Relaxed structures: I41/amd Sn(110) on P21/c Co2Al9(011)

5 cells of Sn(110) on 1 of Co2Al9(011), with [1-1-3] along [100]; the film is strained by +0.7% and −3.2% in the plane and +1.0% along its normal. The learned potential PET-MAD placed the film on the substrate, for up to three pairs of terminations. DFT then relaxed up to 6 Å on each side of the interface, with the rest of the substrate held and the rest of the film rigid, and the same atoms of each slab alone.

The interface (54 Al, 12 Co and 30 Sn atoms), relaxed in r2SCAN+rVV10:
96
Lattice="6.127 0 0 0.7628 10.4603 0 0 0 40.32" pbc="T T F"
Al 6.08 0.637 6.998
Al 1.538 8.53 7.142
Al 4.448 3.855 7.893
Al 2.319 5.619 7.924
Co 4.124 1.5 8.037
Al 2.296 0.008 8.265
Al 2.066 2.769 8.302
Al 3.753 7.912 8.379
Al 6.266 7.229 8.952
Al 5.684 9.896 9.084
Co 4.379 5.794 9.187
Al 5.861 2.064 9.336
Co 1.714 8.961 9.636
Al 0.353 4.711 9.662
Al 3.412 1.48 10.333
Al 2.373 6.714 10.388
Al 3.428 4.139 10.572
Co 1.391 2.832 10.772
Al 3.776 9.039 10.904
Al 0.942 0.417 11.107
Al 4.897 6.289 11.467
Al 0.656 8.452 11.678
Al 5.42 2.622 11.951
Al 1.271 4.829 12.216
Al 4.461 0.182 12.632
Al 2.288 2.025 12.831
Co 4.764 8.228 12.928
Al 2.669 6.983 13.2
Al 3.731 4.383 13.376
Al 2.777 9.651 13.404
Co 4.383 2.131 14.102
Al 5.766 6.318 14.057
Al 6.127 3.693 14.349
Al 6.508 8.924 14.349
Al 0.361 1.068 14.641
Co 1.744 5.256 14.596
Al 2.396 3.003 15.322
Al 4.113 8.196 15.294
Al 3.457 0.404 15.497
Co 2.125 9.619 15.77
Al 3.839 5.362 15.866
Al 1.666 7.205 16.066
Al 4.841 2.568 16.488
Al 0.711 4.734 16.765
Al 6.194 9.452 16.973
Al 1.275 1.094 17.248
Al 5.229 6.965 17.583
Al 3.128 8.801 17.783
Co 4.74 4.559 17.953
Al 2.686 3.266 18.178
Al 3.788 0.725 18.356
Al 2.73 5.915 18.367
Al 5.838 2.672 18.988
Co 5.193 8.925 19.08
Al 6.445 5.314 19.379
Al 1.199 7.875 19.457
Al 6.075 0.087 19.593
Co 1.789 1.574 19.613
Al 3.26 9.82 20.248
Al 4.125 7.188 20.302
Al 4.077 4.56 20.35
Al 3.857 1.796 20.846
Co 2.079 5.956 20.774
Al 1.63 3.583 20.929
Al 5.629 9.004 21.497
Al 6.021 6.135 21.943
Sn 0.862 1.099 22.153
Sn 2.028 8.146 22.264
Sn 5.255 3.45 22.853
Sn 2.857 5.285 23.119
Sn 3.483 0.063 23.278
Sn 5.056 6.649 24.751
Sn 2.749 8.672 25.111
Sn 5.856 0.227 25.19
Sn 3.454 2.465 25.204
Sn 0.986 4.47 25.189
Sn 4.14 4.685 27.129
Sn 1.791 6.637 27.137
Sn 5.625 8.683 27.138
Sn 2.593 0.386 27.242
Sn 0.214 2.412 27.175
Sn 4.506 1.387 29.292
Sn 2.208 3.479 29.292
Sn 6.036 5.571 29.292
Sn 3.738 7.663 29.292
Sn 1.44 9.755 29.292
Sn 1.438 1.391 31.413
Sn 5.267 3.483 31.413
Sn 2.969 5.575 31.413
Sn 0.67 7.668 31.413
Sn 4.499 9.76 31.413
Sn 5.652 0.339 33.43
Sn 3.354 2.431 33.43
Sn 1.056 4.523 33.43
Sn 4.885 6.615 33.43
Sn 2.586 8.707 33.43

The slab of P21/c Co2Al9(011) alone (54 Al and 12 Co atoms), relaxed in r2SCAN+rVV10:
66
Lattice="6.127 0 0 0.7628 10.4603 0 0 0 28" pbc="T T F"
Al 6.08 0.637 6.651
Al 1.538 8.53 6.795
Al 4.448 3.855 7.547
Al 2.319 5.619 7.578
Co 4.124 1.5 7.69
Al 2.296 0.008 7.919
Al 2.066 2.769 7.956
Al 3.753 7.912 8.032
Al 6.266 7.229 8.606
Al 5.684 9.896 8.738
Co 4.379 5.794 8.841
Al 5.861 2.064 8.99
Al 0.353 4.711 9.316
Co 1.714 8.961 9.29
Al 3.412 1.48 9.987
Al 2.373 6.714 10.041
Al 3.428 4.139 10.225
Co 1.391 2.832 10.425
Al 3.776 9.039 10.558
Al 0.942 0.417 10.761
Al 4.897 6.289 11.121
Al 0.656 8.452 11.332
Al 5.42 2.622 11.604
Al 1.271 4.829 11.87
Al 4.461 0.182 12.286
Al 2.288 2.025 12.485
Co 4.764 8.228 12.582
Al 2.669 6.983 12.854
Al 3.731 4.383 13.03
Al 2.777 9.651 13.057
Al 5.766 6.318 13.711
Co 4.383 2.131 13.756
Al 6.127 3.693 14.002
Al 6.508 8.924 14.002
Co 1.744 5.256 14.249
Al 0.361 1.068 14.294
Al 4.113 8.196 14.948
Al 2.396 3.003 14.976
Al 3.457 0.404 15.151
Co 2.125 9.619 15.424
Al 3.839 5.362 15.52
Al 1.666 7.205 15.719
Al 4.856 2.559 16.152
Al 0.712 4.75 16.411
Al 6.233 9.424 16.695
Al 1.238 1.09 16.911
Al 5.167 6.97 17.256
Al 3.096 8.806 17.475
Co 4.741 4.554 17.596
Al 2.718 3.245 17.823
Al 3.744 0.664 18.02
Al 2.725 5.911 18.054
Al 5.775 2.686 18.748
Co 5.168 8.882 18.714
Al 6.381 5.351 19.019
Co 1.742 1.593 19.198
Al 1.187 7.961 19.363
Al 5.981 0.156 19.463
Al 3.13 9.933 20.015
Al 4.061 4.633 20.104
Al 3.822 7.393 20.107
Co 1.98 5.887 20.341
Al 3.8 1.762 20.486
Al 1.694 3.546 20.48
Al 5.327 9.296 21.274
Al 6.129 6.689 21.391

The strained slab of I41/amd Sn(110) alone (30 Sn atoms), relaxed in r2SCAN+rVV10:
30
Lattice="6.127 0 0 0.7628 10.4603 0 0 0 24" pbc="T T F"
Sn 1.28 1.93 6.746
Sn 5.109 4.022 6.746
Sn 2.811 6.114 6.746
Sn 6.64 8.207 6.746
Sn 4.341 10.298 6.746
Sn 5.933 0.28 8.735
Sn 3.635 2.373 8.734
Sn 1.337 4.465 8.734
Sn 5.166 6.557 8.734
Sn 2.867 8.649 8.735
Sn 2.438 0.63 10.953
Sn 6.267 2.722 10.953
Sn 3.969 4.814 10.953
Sn 1.671 6.906 10.953
Sn 5.499 8.998 10.953
Sn 4.522 1.401 13.042
Sn 2.223 3.493 13.042
Sn 6.052 5.585 13.042
Sn 3.754 7.677 13.042
Sn 1.456 9.769 13.042
Sn 1.454 1.405 15.163
Sn 5.282 3.497 15.163
Sn 2.984 5.589 15.163
Sn 0.686 7.681 15.163
Sn 4.515 9.774 15.163
Sn 5.668 0.353 17.18
Sn 3.37 2.445 17.18
Sn 1.072 4.537 17.18
Sn 4.9 6.629 17.18
Sn 2.602 8.721 17.18

The interface (54 Al, 12 Co and 30 Sn atoms), relaxed in r2SCAN+rVV10:
96
Lattice="6.127 0 0 0.7628 10.4603 0 0 0 40.32" pbc="T T F"
Al 4.91 9.719 7.078
Al 6.107 1.032 7.314
Al 5.894 5.948 7.45
Al 1.169 8.504 7.533
Al 4.42 3.795 7.937
Al 2.303 5.524 8.209
Co 4.044 1.404 8.288
Al 2.085 0.062 8.562
Al 2.011 2.76 8.585
Al 3.589 7.932 8.6
Co 4.373 5.813 9.388
Al 5.77 10.08 9.612
Al 5.71 2.229 9.691
Al 6.022 7.463 9.661
Co 1.722 8.935 9.943
Al 6.472 4.779 9.999
Al 3.326 1.471 10.621
Al 2.354 6.69 10.661
Al 3.436 4.114 10.776
Co 1.368 2.854 11.065
Al 3.785 9.024 11.188
Al 0.903 0.452 11.399
Al 4.831 6.236 11.808
Al 0.728 8.454 12.074
Al 5.385 2.649 12.247
Al 1.285 4.829 12.503
Al 4.461 0.182 12.934
Al 2.288 2.025 13.133
Co 4.764 8.228 13.23
Al 2.669 6.983 13.502
Al 3.731 4.383 13.678
Al 2.777 9.651 13.706
Co 4.383 2.131 14.404
Al 5.766 6.318 14.359
Al 6.127 3.693 14.651
Al 6.508 8.924 14.651
Al 0.361 1.068 14.943
Co 1.744 5.256 14.898
Al 2.396 3.003 15.624
Al 4.113 8.196 15.596
Al 3.457 0.404 15.799
Co 2.126 9.623 16.073
Al 3.84 5.373 16.164
Al 1.653 7.199 16.356
Al 4.838 2.577 16.787
Al 0.713 4.744 17.081
Al 6.21 9.424 17.308
Al 1.254 1.075 17.56
Al 5.23 6.964 17.936
Al 3.129 8.753 18.057
Co 4.74 4.572 18.253
Al 2.676 3.267 18.452
Al 3.768 0.704 18.62
Al 2.692 5.95 18.651
Al 5.845 2.686 19.277
Co 5.168 8.919 19.372
Al 6.43 5.339 19.744
Co 1.762 1.584 19.896
Al 5.984 0.134 20.023
Al 1.155 7.923 19.992
Al 3.136 9.835 20.465
Al 4.019 4.542 20.554
Al 3.991 7.333 20.66
Co 2.117 5.96 21.04
Al 3.86 1.773 21.073
Al 1.602 3.573 21.203
Sn 5.255 9.56 22.256
Sn 1.407 1.004 22.634
Sn 5.394 3.333 22.838
Sn 0.847 7.25 22.866
Sn 3.162 5.263 23.224
Sn 3.358 2.22 24.772
Sn 5.023 6.55 25.05
Sn 2.575 8.486 24.974
Sn 5.602 0.129 25.097
Sn 1.071 4.313 25.178
Sn 2.797 0.091 27.003
Sn 4.287 4.241 27.018
Sn 0.478 2.121 27.099
Sn 2.047 6.392 27.108
Sn 5.875 8.453 27.148
Sn 4.672 1.176 29.201
Sn 2.373 3.268 29.201
Sn 6.202 5.36 29.201
Sn 3.904 7.452 29.201
Sn 1.605 9.544 29.201
Sn 1.604 1.18 31.323
Sn 5.432 3.272 31.323
Sn 3.134 5.364 31.323
Sn 0.836 7.457 31.323
Sn 4.665 9.549 31.323
Sn 5.818 0.128 33.339
Sn 3.52 2.22 33.339
Sn 1.222 4.312 33.339
Sn 5.05 6.404 33.339
Sn 2.752 8.496 33.339

The slab of P21/c Co2Al9(011) alone (54 Al and 12 Co atoms), relaxed in r2SCAN+rVV10:
66
Lattice="6.127 0 0 0.7628 10.4603 0 0 0 28" pbc="T T F"
Al 4.91 9.719 7.002
Al 6.107 1.032 7.238
Al 5.894 5.948 7.373
Al 1.169 8.504 7.456
Al 4.42 3.795 7.86
Al 2.303 5.524 8.133
Co 4.044 1.404 8.212
Al 2.085 0.062 8.486
Al 2.011 2.76 8.509
Al 3.589 7.932 8.524
Co 4.373 5.813 9.312
Al 5.77 10.08 9.536
Al 5.71 2.229 9.614
Al 6.022 7.463 9.585
Al 6.472 4.779 9.923
Co 1.722 8.935 9.867
Al 3.326 1.471 10.545
Al 2.354 6.69 10.585
Al 3.436 4.114 10.7
Co 1.368 2.854 10.988
Al 3.785 9.024 11.112
Al 0.903 0.452 11.323
Al 4.831 6.236 11.732
Al 0.728 8.454 11.998
Al 5.385 2.649 12.171
Al 1.285 4.829 12.427
Al 4.461 0.182 12.858
Al 2.288 2.025 13.057
Co 4.764 8.228 13.154
Al 2.669 6.983 13.426
Al 3.731 4.383 13.602
Al 2.777 9.651 13.63
Co 4.383 2.131 14.328
Al 5.766 6.318 14.283
Al 6.127 3.693 14.575
Al 6.508 8.924 14.575
Co 1.744 5.256 14.822
Al 0.361 1.068 14.867
Al 2.396 3.003 15.548
Al 4.113 8.196 15.52
Al 3.457 0.404 15.723
Co 2.131 9.617 15.989
Al 3.826 5.368 16.11
Al 1.664 7.195 16.281
Al 4.854 2.581 16.712
Al 0.711 4.765 17.013
Al 6.229 9.4 17.25
Al 1.233 1.076 17.469
Al 5.191 6.983 17.853
Al 3.067 8.768 18.044
Co 4.757 4.579 18.183
Al 2.724 3.25 18.382
Al 3.766 0.67 18.51
Al 2.692 5.936 18.61
Al 5.827 2.71 19.273
Co 5.171 8.926 19.322
Al 6.348 5.445 19.73
Co 1.733 1.574 19.758
Al 6 0.11 19.958
Al 1.144 7.951 20.094
Al 3.238 9.923 20.485
Al 4.047 4.59 20.614
Al 3.931 7.384 20.598
Al 3.77 1.945 20.841
Co 2.129 5.902 20.872
Al 1.638 3.578 21.014

The interface (54 Al, 12 Co and 30 Sn atoms), relaxed in r2SCAN+rVV10:
96
Lattice="6.127 0 0 0.7628 10.4603 0 0 0 40.32" pbc="T T F"
Al 4.491 7.525 7.162
Co 3.994 5.182 7.323
Al 2.334 9.146 7.339
Al 2.187 3.716 7.643
Al 2.084 6.497 7.626
Al 2.858 1.145 7.684
Al 5.524 0.493 8.149
Al 5.005 3.159 8.159
Co 4.384 9.521 8.416
Al 5.875 5.699 8.502
Co 0.961 2.151 8.857
Al 6.43 8.399 8.956
Al 3.445 5.152 9.605
Al 2.343 10.405 9.693
Al 3.431 7.838 9.82
Co 1.385 6.512 10.013
Al 3.04 2.289 10.155
Al 0.929 4.106 10.344
Al 4.907 10.014 10.696
Al 6.015 1.707 10.919
Al 5.425 6.31 11.178
Al 1.272 8.507 11.472
Al 4.47 3.884 11.893
Al 2.288 5.718 12.076
Co 4.002 1.461 12.172
Al 1.907 0.216 12.445
Al 2.014 2.884 12.648
Al 3.731 8.076 12.62
Co 4.383 5.824 13.347
Al 5.766 10.012 13.302
Al 5.746 2.156 13.593
Al 6.127 7.387 13.593
Co 1.744 8.949 13.84
Al 0.361 4.761 13.885
Al 3.35 1.429 14.539
Al 2.396 6.697 14.566
Al 3.457 4.097 14.742
Co 1.363 2.852 15.014
Al 3.839 9.055 15.111
Al 0.903 0.438 15.31
Al 4.842 6.251 15.741
Al 0.74 8.434 15.998
Al 5.357 2.63 16.149
Al 1.352 4.878 16.413
Al 4.489 0.176 16.891
Al 2.32 2.037 17.09
Co 4.78 8.24 17.197
Al 2.709 7.001 17.447
Al 3.788 4.392 17.63
Al 2.797 9.662 17.657
Co 4.422 2.145 18.349
Al 5.791 6.299 18.267
Al 6.295 3.595 18.441
Al 6.565 8.902 18.587
Co 1.796 5.279 18.837
Al 0.396 1.036 18.877
Al 2.468 3.054 19.612
Al 4.148 8.277 19.571
Al 3.467 0.456 19.721
Co 2.138 9.635 20.08
Al 3.821 5.405 20.173
Al 1.805 7.246 20.259
Al 5.033 2.733 20.626
Al 6.478 4.989 20.685
Al 6.067 9.382 21.165
Al 1.279 1.239 21.41
Sn 4.606 7.171 22.309
Sn 2.937 3.265 22.575
Sn 2.398 9.127 22.721
Sn 4.985 1.046 22.867
Sn 0.742 5.369 23.274
Sn 1.083 1.958 24.803
Sn 6.433 8.288 24.839
Sn 4.87 4.068 24.932
Sn 4.098 10.352 25.035
Sn 2.823 6.238 25.105
Sn 4.082 2.069 27.026
Sn 1.783 4.142 27.023
Sn 5.646 6.248 27.036
Sn 0.994 10.414 27.011
Sn 3.305 8.369 27.111
Sn 2.187 0.989 29.148
Sn 6.015 3.081 29.148
Sn 3.717 5.173 29.148
Sn 1.419 7.265 29.148
Sn 5.248 9.357 29.148
Sn 5.246 0.993 31.269
Sn 2.948 3.085 31.269
Sn 0.649 5.177 31.269
Sn 4.478 7.269 31.269
Sn 2.18 9.361 31.269
Sn 1.035 2.032 33.286
Sn 4.864 4.124 33.286
Sn 2.566 6.216 33.286
Sn 6.394 8.309 33.286
Sn 4.096 10.401 33.286

The slab of P21/c Co2Al9(011) alone (54 Al and 12 Co atoms), relaxed in r2SCAN+rVV10:
66
Lattice="6.127 0 0 0.7628 10.4603 0 0 0 28" pbc="T T F"
Al 4.491 7.525 7.003
Co 3.994 5.182 7.164
Al 2.334 9.146 7.18
Al 2.858 1.145 7.525
Al 2.187 3.716 7.484
Al 2.084 6.497 7.466
Al 5.524 0.493 7.99
Al 5.005 3.159 7.999
Al 5.875 5.699 8.342
Co 4.384 9.521 8.256
Co 0.961 2.151 8.698
Al 6.43 8.399 8.796
Al 3.445 5.152 9.445
Al 2.343 10.405 9.534
Al 3.431 7.838 9.66
Co 1.385 6.512 9.854
Al 3.04 2.289 9.996
Al 0.929 4.106 10.185
Al 4.907 10.014 10.537
Al 6.015 1.707 10.759
Al 5.425 6.31 11.018
Al 1.272 8.507 11.313
Al 4.47 3.884 11.733
Al 2.288 5.718 11.916
Co 4.002 1.461 12.013
Al 1.907 0.216 12.285
Al 2.014 2.884 12.489
Al 3.731 8.076 12.461
Al 5.766 10.012 13.142
Co 4.383 5.824 13.187
Al 5.746 2.156 13.434
Al 6.127 7.387 13.434
Al 0.361 4.761 13.726
Co 1.744 8.949 13.681
Al 3.35 1.429 14.379
Al 2.396 6.697 14.407
Al 3.457 4.097 14.583
Co 1.363 2.852 14.855
Al 3.839 9.055 14.952
Al 0.903 0.438 15.151
Al 4.842 6.251 15.582
Al 0.72 8.434 15.828
Al 5.415 2.664 16.043
Al 1.307 4.832 16.305
Al 4.462 0.184 16.714
Al 2.327 2.085 16.928
Co 4.755 8.238 17.049
Al 2.689 6.987 17.322
Al 3.773 4.399 17.453
Al 2.805 9.646 17.482
Al 5.779 6.306 18.115
Co 4.406 2.159 18.169
Al 6.567 8.845 18.403
Al 0.372 1.035 18.524
Al 6.22 3.641 18.485
Co 1.763 5.279 18.718
Al 2.513 3.14 19.527
Al 4.112 8.329 19.514
Al 3.288 0.565 19.553
Co 2.095 9.692 19.807
Al 3.826 5.562 19.888
Al 1.728 7.327 20.21
Al 4.995 2.562 20.592
Al 6.345 5.223 20.661
Al 6.175 10.021 20.815
Al 1.23 1.319 21.081
